Relaxed surfaces of CuC2N2S2 (P-1)

Miller indices refer to the conventional cell with roughly a = 3.9 Å, b = 5.4 Å, c = 6.1 Å, alpha = 78.5°, beta = 85.1°, gamma = 72.2°. A slab's termination, or an adsorbate's site, needn't be the most stable one. Unless it was free, the lattice is the bulk crystal's, which may come from another functional.

A (001) slab with CO added as an adsorbate (C9Cu4N8OS8), relaxed in r2SCAN+rVV10 with the first 14 atoms held:
30
Lattice="5.5654 0 0 2.7418 7.1178 0 0 0 23.4135" pbc="T T F"
S 5.844 1.69 5.798
S 4.432 5.249 5.798
C 1.657 2.443 6.226
C 5.811 6.002 6.226
N 2.641 2.998 6.527
N 6.795 6.557 6.527
Cu 4.152 3.552 7.493
Cu 2.741 7.111 7.493
N 1.513 0.546 8.451
N 5.667 4.105 8.451
C 2.498 1.097 8.753
C 6.652 4.656 8.753
S 3.883 1.842 9.18
S 2.471 5.401 9.18
S 1.019 2.543 11.737
S 5.179 6.099 11.729
C 2.403 3.289 12.164
C 6.567 6.839 12.154
N 4.813 0.268 12.454
N 3.388 3.84 12.466
Cu 0.759 0.825 13.416
Cu 4.904 4.389 13.421
N 2.279 1.369 14.373
N 6.407 4.956 14.387
C 3.26 1.927 14.674
C 7.394 5.506 14.687
S 4.64 2.677 15.107
S 3.212 6.248 15.119
C 2.006 3.492 17.423
O 2.437 4.064 18.293
